Relaxed structures from a DFT study of F on C's site in SiC (F-43m); 3C polytype

They can include metastable forms, forms that only their symmetry keeps from distorting, and reference structures, such as a clean host or a free molecule. Many lattices were held, and may come from another functional. Learned potentials proposed many of the starting structures, and made any amorphous part.

A supercell with the defect (107 C, 1 F and 108 Si atoms, charge +2, net moment 1 μB), relaxed in HSE06:
216
Lattice="0 13.0701 0 -13.0701 0 0 0 0 13.0701" pbc="T T T"
Si -8.714 -0.001 0.001
Si -10.896 2.177 0.001
Si -6.534 2.179 0.022
Si -2.15 2.165 0.028
Si -13.066 4.36 0.001
Si -8.74 4.373 0.027
Si -4.356 4.357 0.022
Si -10.9 6.541 0.005
Si -2.177 6.536 0.001
Si -6.549 6.564 0.029
Si -8.719 8.721 0.006
Si -4.354 8.718 0.001
Si 0.001 8.714 0.002
Si -10.892 10.891 0.003
Si -6.537 10.888 0.001
Si -2.172 10.884 0.006
Si -4.341 13.043 0.027
Si -13.062 13.064 0.006
C -11.979 1.089 1.09
C -7.623 1.091 1.088
C -3.266 1.088 1.093
C -9.806 3.264 1.093
C -5.445 3.267 1.091
C -1.084 3.271 1.094
C -11.982 5.447 1.09
C -7.626 5.447 1.094
C -3.268 5.445 1.088
C -9.803 7.625 1.09
C -5.441 7.63 1.095
C -1.09 7.623 1.088
C -11.981 9.802 1.089
C -7.625 9.804 1.09
C -3.266 9.801 1.09
C -9.801 11.982 1.088
C -5.449 11.977 1.093
C -1.089 11.98 1.09
Si -13.065 2.175 2.184
Si -8.715 2.177 2.183
Si -4.353 2.176 2.188
Si -10.897 4.361 2.184
Si -6.537 4.36 2.188
Si -2.176 4.359 2.184
Si -8.72 6.541 2.186
Si -4.354 6.537 2.184
Si 0.001 6.537 2.179
Si -10.894 8.715 2.18
Si -6.538 8.719 2.184
Si -2.176 8.714 2.18
Si -13.068 10.889 2.181
Si -8.716 10.89 2.18
Si -4.352 10.886 2.184
Si -10.892 13.067 2.179
Si -6.537 13.069 2.182
Si -2.172 13.064 2.186
C -9.804 1.089 3.266
C -5.446 1.089 3.267
C -1.088 1.089 3.269
C -11.981 3.268 3.268
C -7.625 3.268 3.268
C -3.266 3.268 3.268
C -9.804 5.447 3.268
C -5.445 5.447 3.268
C -1.089 5.447 3.267
C -11.981 7.625 3.267
C -7.625 7.625 3.269
C -3.266 7.625 3.267
C -9.803 9.803 3.267
C -5.445 9.802 3.268
C -1.089 9.803 3.268
C -11.981 11.981 3.268
C -7.625 11.98 3.266
C -3.266 11.98 3.269
Si -6.537 2.177 4.349
Si -4.352 4.36 4.349
Si -8.719 13.064 4.349
Si -4.354 -0.001 4.352
Si -10.898 2.175 4.351
Si -2.176 2.177 4.353
Si -13.067 4.359 4.353
Si -8.715 4.359 4.352
Si -10.893 6.538 4.356
Si -6.536 6.538 4.354
Si -2.174 6.539 4.352
Si -13.069 8.715 4.355
Si -8.716 8.715 4.355
Si -4.353 8.717 4.353
Si -10.894 10.89 4.355
Si -6.538 10.886 4.351
Si -2.176 10.89 4.356
Si 0.001 13.068 4.356
C -11.982 1.089 5.445
C -7.626 1.088 5.441
C -3.268 1.09 5.447
C -9.808 3.271 5.44
C -5.445 3.268 5.444
C -1.086 3.266 5.443
C -11.98 5.446 5.445
C -7.624 5.445 5.447
C -3.266 5.447 5.443
C -9.801 7.623 5.447
C -5.447 7.628 5.442
C -1.089 7.625 5.445
C -11.981 9.803 5.445
C -7.625 9.801 5.445
C -3.266 9.803 5.445
C -9.803 11.98 5.445
C -5.441 11.975 5.44
C -1.09 11.982 5.447
Si -2.177 -0.001 6.534
Si -13.067 2.177 6.532
Si -8.742 2.165 6.507
Si -4.352 2.183 6.515
Si -10.897 4.359 6.533
Si -6.531 4.362 6.515
Si -2.159 4.368 6.516
Si -13.065 6.54 6.53
Si -8.714 6.536 6.534
Si -4.346 6.554 6.516
Si -10.893 8.714 6.532
Si -6.536 8.716 6.533
Si -2.174 8.718 6.531
Si -8.72 10.884 6.529
Si -4.354 10.886 6.533
Si 0.001 10.891 6.533
Si -6.549 13.041 6.506
Si -10.9 13.065 6.529
C -9.807 1.088 7.623
C -5.433 1.081 7.616
C -1.09 1.09 7.625
C -11.981 3.267 7.623
C -7.633 3.28 7.616
C -3.263 3.265 7.62
C -9.802 5.445 7.625
C -5.448 5.45 7.62
C -1.086 5.447 7.623
C -11.98 7.625 7.624
C -7.624 7.623 7.625
C -3.266 7.627 7.623
C -9.804 9.802 7.623
C -5.445 9.802 7.624
C -1.089 9.803 7.623
C -11.982 11.98 7.624
C -7.626 11.976 7.623
C -3.268 11.982 7.625
Si -6.736 1.977 8.506
Si -4.231 4.482 8.589
Si -10.902 2.175 8.71
Si -2.158 2.182 8.708
Si -13.063 4.36 8.71
Si -8.737 4.357 8.713
Si -10.897 6.537 8.711
Si -6.531 6.555 8.708
Si -2.159 6.554 8.702
Si -13.067 8.717 8.711
Si -8.715 8.718 8.711
Si -4.352 8.721 8.71
Si -10.898 10.886 8.709
Si -6.537 10.882 8.71
Si -2.176 10.886 8.711
Si -8.741 13.043 8.697
Si -4.356 13.048 8.713
Si -13.066 13.069 8.71
F -5.281 3.432 9.64
C -11.981 1.089 9.802
C -7.627 1.087 9.814
C -3.259 1.081 9.79
C -9.806 3.268 9.802
C -1.087 3.268 9.803
C -11.981 5.447 9.803
C -7.633 5.454 9.79
C -3.263 5.45 9.806
C -9.808 7.63 9.799
C -5.445 7.627 9.802
C -1.086 7.627 9.805
C -11.981 9.802 9.802
C -7.625 9.803 9.802
C -3.266 9.803 9.802
C -9.806 11.977 9.806
C -5.445 11.979 9.803
C -1.084 11.976 9.799
Si -10.896 -0.001 10.893
Si -13.063 2.177 10.893
Si -8.737 2.179 10.891
Si -10.902 4.36 10.895
Si -2.158 4.362 10.888
Si -13.067 6.538 10.893
Si -8.742 6.564 10.905
Si -4.352 6.555 10.887
Si -10.898 8.719 10.895
Si -6.537 8.721 10.893
Si -2.175 8.717 10.893
Si -13.065 10.886 10.895
Si -8.715 10.887 10.894
Si -4.353 10.882 10.894
Si -6.534 13.048 10.891
Si -2.15 13.042 10.906
Si -4.149 1.978 11.092
Si -6.736 4.564 11.092
C -9.801 1.091 11.98
C -5.457 1.087 11.983
C -1.085 1.088 11.982
C -11.981 3.268 11.981
C -7.627 3.256 11.983
C -3.259 3.28 11.989
C -9.807 5.447 11.982
C -1.09 5.445 11.98
C -5.433 5.454 11.989
C -11.982 7.625 11.981
C -7.626 7.629 11.982
C -3.268 7.623 11.98
C -9.804 9.804 11.981
C -5.445 9.803 11.981
C -1.088 9.801 11.981
C -11.98 11.98 11.981
C -7.623 11.982 11.979
C -3.266 11.977 11.982
